Relaxed point defects in SiS2 (P21/c)

Each is one defect in a periodic cell, named by the atoms that it adds and removes. Nearby atoms may have rearranged, and its site needn't be the most stable one. Unless it was free, the lattice is the bulk crystal's, which may come from another functional.

One S vacancy (S63Si32, charge +2), loosely relaxed in r2SCAN+rVV10:
95
Lattice="-13.0512 0 0.0334 -6.3638 0 -11.4865 0 -15.5848 0" pbc="T T T"
S -15.643 -5.089 -10.258
S -9.101 -5.084 -10.282
S -12.341 -5.031 -10.295
S -5.815 -5.043 -10.298
S -14.432 -1.575 -10.136
S -7.744 -1.643 -10.111
S -17.582 -8.347 -9.962
S -11.107 -8.342 -10.035
S -8.45 -13.848 -9.886
S -15.167 -13.778 -9.703
S -18.222 -11.754 -9.675
S -11.871 -11.721 -9.738
S -11.944 -15.07 -9.036
S -8.662 -10.518 -9.002
Si -13.979 -5.323 -8.953
Si -7.454 -5.334 -8.958
Si -14.035 -15.458 -8.927
Si -7.443 -15.489 -8.927
Si -10.757 -10.091 -8.875
Si -17.26 -4.727 -8.902
Si -10.726 -4.725 -8.935
S -5.329 -15.075 -8.828
Si -17.24 -10.062 -8.763
S -15.121 -10.436 -8.722
Si -8.625 -12.502 -8.252
Si -8.582 -2.317 -8.252
Si -11.872 -13.131 -8.162
S -17.238 -2.721 -8.17
S -10.678 -2.711 -8.228
Si -15.149 -2.299 -8.247
Si -5.421 -13.093 -8.099
Si -15.019 -12.445 -8.08
Si -11.851 -7.677 -8.136
Si -5.344 -7.667 -8.126
S -13.947 -7.267 -8.078
S -7.439 -7.29 -8.113
S -14.022 -3.899 -7.381
S -7.499 -3.937 -7.356
S -10.782 -6.03 -7.257
S -4.274 -6.025 -7.249
S -8.278 -0.556 -7.073
S -11.483 -9.43 -6.976
S -14.779 -0.562 -7.049
S -10.205 -12.91 -6.878
S -5.016 -9.413 -6.942
S -7.058 -12.75 -6.818
S -13.467 -12.865 -6.735
S -3.744 -12.644 -6.724
S -4.686 -15.035 -4.863
S -12.403 -2.868 -4.587
S -9.196 -2.807 -4.591
S -2.638 -2.8 -4.611
S -5.839 -2.517 -4.485
S -11.123 -15.052 -4.359
Si -4.048 -13.04 -4.435
S -14.529 -6.155 -4.391
S -7.839 -6.105 -4.369
S -15.203 -9.566 -4.193
S -5.627 -11.709 -4.107
S -11.857 -11.636 -4.099
S -8.614 -9.49 -4.141
S -2.234 -12.934 -3.42
S -12.067 -8.314 -3.277
S -5.416 -8.329 -3.26
Si -14.159 -7.922 -3.257
Si -14.021 -2.517 -3.257
Si -5.523 -0.638 -3.305
Si -10.819 -13.282 -3.202
S -8.735 -12.837 -3.235
Si -7.51 -7.885 -3.231
Si -10.817 -3.135 -3.203
Si -7.687 -2.446 -3.189
Si -4.136 -3.083 -3.147
Si -2.189 -10.911 -2.595
S -7.5 -0.383 -2.606
Si -8.717 -10.836 -2.493
Si -11.982 -10.29 -2.475
Si -5.431 -10.304 -2.46
Si -8.648 -5.489 -2.488
Si -2.179 -5.519 -2.514
Si -11.892 -0.126 -2.477
S -10.748 -5.112 -2.427
S -4.294 -5.028 -2.394
S -13.988 -0.549 -2.448
S -4.269 -1.438 -1.777
S -1.117 -3.857 -1.649
S -7.596 -3.794 -1.6
S -10.81 -1.759 -1.579
S -1.883 -7.297 -1.389
S -11.582 -13.957 -1.314
S -8.255 -7.226 -1.33
S -13.634 -10.748 -1.186
S -3.78 -10.667 -1.201
S -7.075 -10.616 -1.143
S -10.331 -10.463 -1.138

One S vacancy (S63Si32, charge -2), loosely relaxed in r2SCAN+rVV10:
95
Lattice="-13.0512 0 0.0334 -6.3638 0 -11.4865 0 -15.5848 0" pbc="T T T"
S -14.812 -13.881 -10.369
S -15.59 -5.172 -10.379
S -5.819 -5.089 -10.389
S -14.214 -1.752 -10.36
S -9.077 -5.211 -10.298
S -12.283 -4.995 -10.328
S -17.652 -8.367 -10.045
S -10.981 -8.356 -9.957
S -11.867 -11.657 -9.774
S -7.407 -1.391 -9.839
S -8.555 -13.953 -9.645
S -5.359 -11.796 -9.457
Si -13.923 -15.486 -9.314
S -11.844 -15.085 -9.112
Si -17.221 -4.735 -9.056
S -15.202 -10.617 -9.045
Si -7.412 -5.37 -8.985
Si -13.946 -5.322 -9.029
Si -10.659 -4.686 -8.963
Si -17.265 -10.146 -8.893
Si -10.737 -10.14 -8.774
S -5.096 -14.993 -8.651
S -8.663 -10.565 -8.691
Si -15.434 -12.744 -8.588
S -17.196 -2.69 -8.5
Si -15.102 -2.288 -8.493
Si -7.209 -15.111 -8.387
S -10.531 -2.667 -8.348
Si -12.068 -13.135 -8.239
Si -5.254 -7.685 -8.171
S -13.925 -7.271 -8.171
Si -8.392 -2.224 -8.222
Si -11.824 -7.664 -8.128
S -7.359 -7.307 -8.091
Si -8.722 -12.613 -8.02
Si -4.586 -13.049 -7.7
S -14.074 -3.887 -7.475
S -4.2 -5.977 -7.368
S -7.475 -4.005 -7.387
S -14.821 -0.478 -7.432
S -10.806 -5.972 -7.26
S -13.833 -12.987 -7.079
S -4.794 -9.355 -6.978
S -11.574 -9.399 -6.929
S -10.525 -12.823 -6.83
S -8.21 -0.656 -6.812
S -7.239 -13.243 -6.743
S -12.442 -2.794 -4.554
S -9.239 -2.757 -4.557
S -5.91 -2.762 -4.639
S -2.673 -2.668 -4.625
S -4.692 -15.004 -4.458
S -7.999 -6.149 -4.462
S -14.413 -6.118 -4.405
S -11.203 -15.046 -4.307
S -5.408 -11.595 -4.202
S -15.137 -9.517 -4.165
S -8.696 -9.547 -4.18
S -11.968 -11.643 -4.041
S -5.522 -8.287 -3.365
Si -4.347 -13.235 -3.324
S -2.245 -12.833 -3.348
Si -14.099 -7.883 -3.25
Si -7.619 -7.907 -3.316
Si -4.297 -3.034 -3.277
Si -7.55 -2.472 -3.297
Si -10.874 -13.275 -3.169
S -8.782 -12.858 -3.247
S -12.009 -8.297 -3.205
Si -10.837 -3.07 -3.175
Si -14.09 -2.446 -3.243
Si -5.48 -10.267 -2.555
Si -8.701 -5.486 -2.553
Si -2.165 -5.457 -2.563
S -4.261 -5.042 -2.552
Si -5.434 -0.065 -2.554
Si -8.743 -10.867 -2.505
Si -2.194 -10.861 -2.544
S -7.528 -0.502 -2.485
Si -12.009 -10.286 -2.413
S -10.793 -5.062 -2.414
S -14.059 -0.493 -2.399
Si -11.962 -0.092 -2.412
S -7.571 -3.873 -1.7
S -1.128 -3.815 -1.658
S -4.365 -1.695 -1.626
S -10.899 -1.74 -1.52
S -5.1 -13.882 -1.42
S -8.349 -7.253 -1.413
S -1.86 -7.227 -1.415
S -11.621 -13.922 -1.266
S -7.096 -10.579 -1.188
S -3.829 -10.481 -1.223
S -13.661 -10.611 -1.096
S -10.34 -10.524 -1.117

One S vacancy (S63Si32, charge +1, atomic moments summing to 0.5 μB), loosely relaxed in r2SCAN+rVV10:
95
Lattice="-13.0512 0 0.0334 -6.3638 0 -11.4865 0 -15.5848 0" pbc="T T T"
S -15.57 -5.129 -10.264
S -12.268 -5.028 -10.27
S -5.762 -5.023 -10.309
S -9.042 -5.102 -10.241
S -14.24 -1.666 -10.187
S -7.793 -1.647 -10.181
S -14.938 -13.854 -9.997
S -17.555 -8.302 -10.037
S -11.014 -8.316 -10.006
S -8.475 -13.817 -9.923
S -18.296 -11.686 -9.824
S -11.712 -11.724 -9.803
S -5.315 -15.074 -9.119
S -15.085 -10.497 -9.066
Si -13.894 -15.481 -9.048
Si -7.414 -15.467 -9.041
S -11.797 -15.086 -9.049
S -8.562 -10.493 -8.943
Si -17.182 -10.081 -8.923
Si -10.661 -10.092 -8.879
Si -13.915 -5.345 -8.944
Si -7.373 -5.328 -8.939
Si -17.188 -4.721 -8.928
Si -10.664 -4.733 -8.893
Si -15.014 -12.502 -8.358
Si -5.289 -13.108 -8.296
S -17.141 -2.698 -8.257
Si -15.042 -2.3 -8.306
Si -8.52 -2.301 -8.275
Si -11.78 -13.122 -8.213
Si -8.532 -12.504 -8.245
Si -5.241 -7.678 -8.16
S -10.613 -2.726 -8.172
Si -11.785 -7.693 -8.11
S -13.884 -7.294 -8.08
S -7.34 -7.279 -8.079
S -13.987 -3.92 -7.376
S -7.406 -3.898 -7.366
S -4.193 -6.017 -7.274
S -10.736 -6.038 -7.215
S -14.705 -0.53 -7.167
S -8.161 -0.532 -7.137
S -16.639 -12.876 -6.995
S -11.429 -9.461 -6.979
S -4.848 -9.447 -7.037
S -10.138 -12.886 -6.879
S -13.458 -12.81 -6.93
S -6.894 -12.821 -6.916
S -4.791 -14.967 -4.602
S -12.482 -2.826 -4.592
S -2.739 -2.777 -4.598
S -9.267 -2.791 -4.55
S -14.586 -6.188 -4.396
S -8.002 -6.119 -4.366
S -5.936 -2.551 -4.403
S -11.164 -15.049 -4.315
Si -4.077 -12.979 -4.154
S -11.965 -11.678 -4.051
S -15.261 -9.621 -4.099
S -8.661 -9.536 -4.131
S -5.629 -11.547 -4.005
S -12.107 -8.332 -3.318
Si -14.11 -2.495 -3.265
S -8.779 -12.85 -3.17
S -5.539 -8.231 -3.169
Si -14.199 -7.948 -3.248
Si -7.638 -7.887 -3.22
Si -10.913 -3.118 -3.193
Si -5.603 -0.66 -3.157
Si -10.871 -13.281 -3.149
Si -4.213 -3.105 -3.106
Si -7.764 -2.489 -3.116
S -2.384 -12.94 -2.89
Si -12.048 -10.287 -2.457
Si -8.806 -5.519 -2.48
Si -2.22 -5.528 -2.521
S -14.076 -0.527 -2.457
Si -2.265 -10.862 -2.403
Si -8.753 -10.842 -2.449
S -10.896 -5.102 -2.432
S -4.336 -5.068 -2.395
S -7.586 -0.466 -2.434
Si -11.976 -0.115 -2.45
Si -5.513 -10.207 -2.348
S -1.179 -3.849 -1.664
S -4.343 -1.537 -1.662
S -7.718 -3.877 -1.561
S -10.93 -1.77 -1.548
S -1.872 -7.276 -1.372
S -11.657 -13.961 -1.271
S -8.456 -7.266 -1.334
S -13.654 -10.607 -1.075
S -10.393 -10.465 -1.135
S -3.848 -10.394 -1.062
S -7.17 -10.551 -1.045

One S vacancy (S63Si32, charge -1, atomic moments summing to 0.5 μB), relaxed in r2SCAN+rVV10:
95
Lattice="-13.0512 0 0.0334 -6.3638 0 -11.4865 0 -15.5848 0" pbc="T T T"
S -5.799 -5.059 -10.368
S -15.595 -5.165 -10.312
S -9.083 -5.109 -10.311
S -12.302 -4.996 -10.296
S -14.265 -1.732 -10.275
S -14.913 -13.872 -10.214
S -17.64 -8.339 -10.052
S -7.609 -1.587 -10.087
S -11.026 -8.343 -9.997
S -8.463 -13.876 -9.802
S -11.905 -11.668 -9.754
S -5.375 -11.745 -9.684
Si -13.967 -15.483 -9.209
S -11.88 -15.081 -9.066
Si -13.945 -5.328 -8.972
Si -7.422 -5.34 -9.003
Si -17.226 -4.749 -8.989
Si -7.276 -15.403 -8.88
S -5.187 -15.039 -8.879
S -15.242 -10.61 -8.934
S -8.653 -10.552 -8.906
Si -17.302 -10.121 -8.916
Si -10.675 -4.694 -8.945
Si -10.734 -10.131 -8.84
Si -15.453 -12.714 -8.432
S -17.198 -2.723 -8.354
Si -15.106 -2.299 -8.395
S -10.584 -2.677 -8.268
Si -8.468 -2.271 -8.267
Si -12.019 -13.125 -8.199
Si -5.315 -7.69 -8.186
Si -8.58 -12.554 -8.126
Si -11.802 -7.673 -8.128
S -13.903 -7.276 -8.106
S -7.413 -7.288 -8.145
Si -4.957 -13.06 -7.972
S -7.458 -3.96 -7.399
S -14.053 -3.899 -7.411
S -10.758 -5.996 -7.26
S -4.249 -6.026 -7.323
S -14.828 -0.492 -7.318
S -13.785 -12.953 -6.987
S -11.479 -9.413 -6.952
S -4.952 -9.416 -7.025
S -8.131 -0.565 -7.044
S -10.347 -12.87 -6.883
S -6.989 -12.875 -6.802
S -12.438 -2.767 -4.564
S -5.907 -2.752 -4.59
S -9.209 -2.688 -4.56
S -2.679 -2.667 -4.587
S -7.941 -6.143 -4.458
S -14.457 -6.139 -4.421
S -11.199 -15.046 -4.308
S -4.657 -15.019 -4.345
S -8.654 -9.545 -4.194
S -11.965 -11.659 -4.057
S -5.377 -11.64 -4.104
S -15.166 -9.544 -4.148
S -8.766 -12.858 -3.26
S -12.018 -8.3 -3.274
S -5.492 -8.294 -3.335
Si -14.113 -7.897 -3.264
Si -7.591 -7.905 -3.309
Si -7.547 -2.459 -3.252
Si -10.859 -13.274 -3.172
Si -4.316 -13.26 -3.19
S -2.221 -12.855 -3.24
Si -10.823 -3.055 -3.202
Si -4.292 -3.043 -3.23
Si -14.076 -2.452 -3.23
Si -8.691 -5.487 -2.563
Si -2.169 -5.475 -2.565
Si -8.719 -10.863 -2.521
Si -2.185 -10.856 -2.502
Si -11.997 -10.274 -2.451
Si -5.454 -10.259 -2.497
S -10.784 -5.064 -2.487
S -4.262 -5.051 -2.512
Si -5.422 -0.085 -2.453
S -14.046 -0.504 -2.37
S -7.518 -0.501 -2.405
Si -11.949 -0.097 -2.41
S -7.598 -3.871 -1.669
S -1.089 -3.852 -1.671
S -4.359 -1.73 -1.557
S -10.886 -1.748 -1.525
S -8.357 -7.253 -1.418
S -1.843 -7.239 -1.414
S -11.597 -13.925 -1.266
S -5.083 -13.913 -1.299
S -7.097 -10.577 -1.168
S -10.327 -10.504 -1.153
S -3.81 -10.479 -1.162
S -13.626 -10.57 -1.099

One Si vacancy (S64Si31, charge -4), loosely relaxed in r2SCAN+rVV10:
95
Lattice="-13.0512 0 0.0334 -6.3638 0 -11.4865 0 -15.5848 0" pbc="T T T"
S -9.159 -5.168 -10.272
S -15.636 -5.074 -10.258
S -12.338 -4.992 -10.271
S -5.806 -4.94 -10.336
S -8.194 -1.757 -10.33
S -14.385 -1.621 -10.128
S -11.001 -8.391 -9.995
S -17.408 -8.229 -10.006
S -8.708 -13.924 -9.912
S -18.352 -11.623 -9.946
S -18.472 -15.345 -9.8
S -15.179 -13.814 -9.768
S -11.874 -11.701 -9.771
Si -7.346 -15.525 -9.34
S -11.949 -15.08 -9.105
Si -14.053 -15.395 -8.981
Si -17.289 -10.22 -9.01
Si -7.438 -5.35 -9.013
Si -13.979 -5.34 -8.952
S -8.608 -10.625 -8.915
S -15.154 -10.536 -8.874
Si -10.657 -10.21 -8.851
Si -17.264 -4.692 -8.899
Si -10.729 -4.727 -8.882
Si -8.602 -2.285 -8.356
S -7.361 -7.326 -8.262
Si -11.898 -13.135 -8.19
Si -11.833 -7.758 -8.151
Si -5.234 -7.728 -8.205
S -13.939 -7.326 -8.182
S -17.211 -2.694 -8.181
Si -15.116 -2.281 -8.247
Si -8.474 -12.702 -8.149
S -10.701 -2.775 -8.068
Si -15.296 -12.499 -7.996
S -7.529 -3.956 -7.443
S -14.05 -3.946 -7.361
S -4.311 -5.993 -7.264
S -8.007 -0.58 -7.298
S -10.829 -6.08 -7.24
S -4.973 -9.468 -7.087
S -14.742 -0.564 -7.07
S -11.492 -9.481 -6.974
S -6.977 -13.073 -6.91
S -10.272 -12.876 -6.895
S -13.503 -12.903 -6.842
S -3.736 -12.731 -6.726
S -5.887 -2.766 -4.631
S -9.203 -2.635 -4.573
S -2.631 -2.643 -4.557
S -4.64 -15.015 -4.474
S -12.426 -2.751 -4.517
S -14.366 -6.154 -4.364
S -7.889 -6.115 -4.441
S -11.186 -15.045 -4.214
S -5.372 -11.56 -4.196
S -8.659 -9.489 -4.169
S -15.117 -9.525 -4.132
S -11.924 -11.628 -3.968
Si -4.287 -13.218 -3.386
S -2.185 -12.852 -3.294
S -8.731 -12.82 -3.295
S -5.469 -8.28 -3.315
Si -7.558 -7.887 -3.288
Si -4.279 -3.018 -3.252
Si -7.52 -2.419 -3.294
Si -14.081 -7.92 -3.188
Si -10.786 -3.012 -3.18
Si -14.049 -2.423 -3.169
Si -10.815 -13.259 -3.108
S -11.993 -8.316 -3.069
Si -8.644 -5.451 -2.554
Si -5.39 -0.026 -2.566
Si -2.149 -10.882 -2.506
Si -8.723 -10.843 -2.507
Si -5.443 -10.279 -2.525
Si -2.143 -5.474 -2.545
S -10.737 -5.04 -2.502
S -4.238 -5.034 -2.548
S -7.49 -0.458 -2.483
Si -11.983 -10.326 -2.296
S -14.013 -0.494 -2.278
Si -11.905 -0.062 -2.284
S -7.575 -3.808 -1.681
S -1.085 -3.855 -1.636
S -4.369 -1.682 -1.611
S -5.051 -13.847 -1.455
S -10.871 -1.773 -1.461
S -8.311 -7.204 -1.395
S -1.881 -7.232 -1.373
S -11.504 -13.895 -1.17
S -7.078 -10.546 -1.176
S -3.801 -10.501 -1.194
S -10.279 -10.584 -1.055
S -0.605 -10.651 -1.05

One Si vacancy (S64Si31, charge -3, atomic moments summing to 0.6 μB), loosely relaxed in r2SCAN+rVV10:
95
Lattice="-13.0512 0 0.0334 -6.3638 0 -11.4865 0 -15.5848 0" pbc="T T T"
S -5.803 -5.134 -10.403
S -15.595 -5.163 -10.338
S -9.105 -5.168 -10.303
S -12.305 -4.991 -10.294
S -7.831 -1.596 -10.269
S -14.315 -1.654 -10.194
S -17.75 -8.688 -10.008
S -11.01 -8.391 -9.969
S -14.965 -13.81 -9.924
S -5.52 -11.873 -9.89
S -8.765 -13.857 -9.747
S -11.857 -11.705 -9.7
S -5.385 -14.819 -9.564
Si -7.312 -15.33 -9.145
S -15.244 -10.535 -9.092
Si -13.992 -15.455 -9.031
S -11.887 -15.124 -8.965
Si -7.413 -5.407 -9.017
Si -13.958 -5.35 -8.99
Si -17.247 -4.845 -9
Si -10.675 -4.706 -8.932
S -8.62 -10.56 -8.779
Si -10.678 -10.169 -8.779
Si -17.373 -10.729 -8.586
Si -8.446 -2.254 -8.372
Si -5.335 -7.914 -8.254
S -17.235 -2.797 -8.347
Si -15.154 -2.318 -8.347
Si -15.139 -12.459 -8.22
S -13.921 -7.306 -8.153
S -10.571 -2.716 -8.212
Si -11.883 -13.145 -8.122
Si -11.821 -7.71 -8.128
S -7.427 -7.322 -8.125
Si -8.514 -12.612 -8.001
S -7.421 -3.948 -7.488
S -4.246 -6.184 -7.403
S -14.069 -3.933 -7.417
S -10.796 -6.02 -7.257
S -14.871 -0.562 -7.185
S -7.963 -0.569 -7.2
S -16.865 -12.503 -7.11
S -5.055 -9.524 -6.924
S -11.52 -9.426 -6.925
S -13.567 -12.906 -6.845
S -10.317 -12.822 -6.775
S -7.046 -13.02 -6.722
S -12.423 -2.74 -4.558
S -5.884 -2.731 -4.617
S -9.19 -2.633 -4.585
S -2.65 -2.63 -4.578
S -7.903 -6.122 -4.459
S -4.645 -14.988 -4.375
S -14.398 -6.124 -4.401
S -11.177 -15.016 -4.285
S -8.641 -9.519 -4.171
S -5.408 -11.61 -4.107
S -15.141 -9.512 -4.143
S -11.937 -11.61 -4.013
S -8.735 -12.819 -3.27
S -2.214 -12.825 -3.274
S -5.472 -8.276 -3.303
Si -7.567 -7.886 -3.301
Si -7.524 -2.418 -3.282
Si -10.824 -13.238 -3.159
Si -4.312 -13.22 -3.23
S -11.993 -8.283 -3.188
Si -14.085 -7.887 -3.235
Si -10.79 -3.008 -3.212
Si -4.276 -3.017 -3.246
Si -14.051 -2.414 -3.213
Si -8.657 -5.457 -2.57
Si -2.14 -5.453 -2.563
Si -8.71 -10.841 -2.492
Si -2.166 -10.84 -2.505
Si -5.449 -10.256 -2.486
S -10.749 -5.025 -2.511
S -4.237 -5.031 -2.547
Si -5.393 -0.045 -2.482
Si -11.978 -10.269 -2.374
S -7.491 -0.466 -2.431
Si -11.911 -0.048 -2.374
S -14.013 -0.471 -2.348
S -7.577 -3.824 -1.69
S -1.082 -3.823 -1.661
S -4.352 -1.704 -1.577
S -10.864 -1.731 -1.516
S -8.335 -7.215 -1.415
S -1.845 -7.213 -1.402
S -5.053 -13.885 -1.322
S -11.538 -13.883 -1.24
S -3.796 -10.472 -1.163
S -13.641 -10.569 -1.069
S -10.297 -10.51 -1.1
S -7.082 -10.545 -1.14

One interstitial S atom (S65Si32, charge -2), loosely relaxed in r2SCAN+rVV10:
97
Lattice="-13.0512 0 0.0334 -6.3638 0 -11.4865 0 -15.5848 0" pbc="T T T"
S -12.355 -5.056 -10.364
S -6.734 -14.192 -10.27
S -9.074 -5.31 -10.337
S -5.794 -5.195 -10.262
S -15.653 -5.155 -10.244
S -7.328 -1.996 -10.174
S -14.674 -1.646 -10.198
S -11.114 -8.307 -10.005
S -15.236 -13.811 -9.928
S -17.523 -8.423 -9.913
S -18.217 -11.703 -9.822
S -12.072 -11.538 -9.73
S -9.635 -13.736 -9.616
S -12.11 -15.223 -9.287
Si -14.19 -15.451 -9.057
Si -10.692 -4.753 -9.055
Si -7.458 -5.492 -8.954
Si -13.958 -5.329 -8.97
Si -6.766 -0.272 -9.029
S -8.699 -10.492 -8.884
Si -10.787 -10.105 -8.865
S -15.047 -10.498 -8.847
Si -17.254 -4.868 -8.848
Si -17.147 -10.23 -8.748
S -10.559 -2.694 -8.568
Si -5.449 -13.388 -8.513
Si -11.561 -13.274 -8.494
Si -8.441 -2.417 -8.413
Si -15.198 -2.328 -8.262
Si -15.097 -12.547 -8.186
Si -8.783 -12.528 -8.158
S -4.901 -15.472 -8.105
Si -5.307 -7.82 -8.103
Si -11.847 -7.657 -8.119
S -7.415 -7.427 -8.083
S -13.946 -7.259 -8.079
S -17.25 -2.912 -8.03
S -7.607 -4.104 -7.364
S -13.961 -3.882 -7.431
S -8.125 -0.636 -7.353
S -10.814 -5.947 -7.298
S -4.28 -6.155 -7.201
S -13.432 -13.105 -7.052
S -7.012 -12.922 -7.061
S -14.778 -0.591 -7.118
S -16.837 -12.707 -6.981
S -4.966 -9.546 -6.934
S -11.482 -9.369 -6.944
S -10.384 -12.656 -6.75
S -12.412 -2.704 -4.586
S -5.882 -2.699 -4.607
S -9.179 -2.589 -4.597
S -2.647 -2.625 -4.577
S -14.446 -6.085 -4.453
S -11.197 -14.973 -4.384
S -7.867 -6.055 -4.449
S -4.614 -14.973 -4.349
S -15.153 -9.496 -4.17
S -8.614 -9.434 -4.227
S -11.969 -11.558 -4.094
S -5.367 -11.589 -4.109
S -8.734 -12.753 -3.381
Si -10.827 -13.185 -3.282
S -2.189 -12.795 -3.251
S -12.003 -8.232 -3.29
S -5.451 -8.239 -3.314
Si -14.098 -7.847 -3.302
Si -7.542 -7.824 -3.306
Si -7.522 -2.374 -3.277
Si -4.283 -13.206 -3.209
Si -10.785 -2.974 -3.238
Si -4.273 -2.982 -3.236
Si -14.037 -2.394 -3.231
Si -8.696 -10.782 -2.577
Si -8.648 -5.401 -2.567
Si -2.142 -5.422 -2.593
Si -2.165 -10.8 -2.51
Si -11.983 -10.21 -2.467
Si -5.432 -10.219 -2.497
S -10.743 -4.986 -2.527
S -4.235 -4.99 -2.516
Si -11.91 -0.005 -2.463
Si -5.388 -0.013 -2.458
S -14.005 -0.443 -2.378
S -7.488 -0.423 -2.428
S -7.59 -3.767 -1.672
S -1.041 -3.82 -1.689
S -10.85 -1.66 -1.57
S -4.347 -1.676 -1.56
S -1.827 -7.194 -1.453
S -11.506 -13.823 -1.358
S -8.326 -7.169 -1.421
S -5.056 -13.844 -1.313
S -7.096 -10.519 -1.193
S -10.291 -10.428 -1.198
S -3.791 -10.444 -1.164
S -13.608 -10.495 -1.109

One interstitial S atom (S65Si32, charge -1, atomic moments summing to 0.6 μB), loosely relaxed in r2SCAN+rVV10:
97
Lattice="-13.0512 0 0.0334 -6.3638 0 -11.4865 0 -15.5848 0" pbc="T T T"
S -6.938 -14.161 -10.413
S -12.34 -5.03 -10.357
S -9.066 -5.28 -10.347
S -5.773 -5.169 -10.295
S -15.617 -5.127 -10.263
S -7.354 -2.02 -10.261
S -14.438 -1.595 -10.141
S -17.552 -8.396 -9.969
S -11.093 -8.302 -9.979
S -15.06 -13.766 -9.859
S -9.356 -13.686 -9.902
S -18.225 -11.713 -9.862
S -11.992 -11.576 -9.639
Si -6.823 -0.259 -9.184
Si -10.676 -4.722 -9.055
Si -14.057 -15.428 -8.956
S -11.962 -15.052 -8.995
Si -7.437 -5.455 -8.982
Si -13.942 -5.308 -8.966
Si -17.23 -4.83 -8.888
S -15.08 -10.473 -8.836
S -8.675 -10.468 -8.818
Si -17.185 -10.177 -8.808
Si -10.748 -10.051 -8.796
S -10.539 -2.658 -8.571
S -4.853 -15.38 -8.539
Si -5.416 -13.294 -8.468
Si -8.417 -2.401 -8.454
Si -8.789 -12.551 -8.279
Si -15.133 -2.302 -8.251
Si -11.912 -13.093 -8.131
Si -15.16 -12.492 -8.146
Si -5.305 -7.778 -8.134
Si -11.828 -7.617 -8.097
S -7.406 -7.386 -8.099
S -13.926 -7.238 -8.07
S -17.208 -2.84 -8.128
S -7.569 -4.065 -7.392
S -13.966 -3.886 -7.398
S -8.053 -0.597 -7.427
S -10.788 -5.91 -7.29
S -4.255 -6.122 -7.238
S -7.048 -12.971 -7.104
S -14.8 -0.56 -7.073
S -4.98 -9.526 -6.979
S -16.879 -12.733 -6.939
S -11.458 -9.322 -6.895
S -13.587 -12.917 -6.781
S -10.316 -12.763 -6.772
S -12.428 -2.72 -4.587
S -5.899 -2.722 -4.611
S -2.667 -2.652 -4.575
S -9.198 -2.63 -4.61
S -14.472 -6.13 -4.46
S -7.896 -6.094 -4.465
S -11.194 -15.003 -4.355
S -4.651 -15 -4.353
S -15.16 -9.546 -4.168
S -8.623 -9.485 -4.214
S -11.938 -11.601 -4.066
S -5.39 -11.612 -4.102
S -8.719 -12.8 -3.32
S -12.019 -8.261 -3.282
S -5.463 -8.261 -3.33
Si -14.118 -7.884 -3.3
Si -7.558 -7.855 -3.314
Si -7.545 -2.413 -3.286
Si -10.811 -13.228 -3.234
Si -4.318 -13.237 -3.204
S -2.219 -12.842 -3.232
Si -10.801 -3.012 -3.243
Si -4.294 -3.014 -3.234
Si -14.055 -2.43 -3.231
Si -8.696 -10.813 -2.551
Si -2.168 -5.462 -2.601
Si -8.671 -5.439 -2.58
Si -2.181 -10.841 -2.506
Si -11.986 -10.232 -2.454
Si -5.443 -10.231 -2.496
S -10.766 -5.023 -2.535
S -4.258 -5.021 -2.516
Si -5.425 -0.051 -2.464
S -14.019 -0.482 -2.366
S -7.521 -0.46 -2.434
Si -11.924 -0.054 -2.445
S -1.055 -3.866 -1.702
S -7.608 -3.806 -1.684
S -10.856 -1.706 -1.564
S -4.37 -1.701 -1.562
S -1.855 -7.231 -1.454
S -8.338 -7.202 -1.429
S -11.506 -13.879 -1.324
S -5.102 -13.879 -1.314
S -7.093 -10.531 -1.172
S -3.804 -10.465 -1.161
S -10.297 -10.446 -1.179
S -13.618 -10.545 -1.11
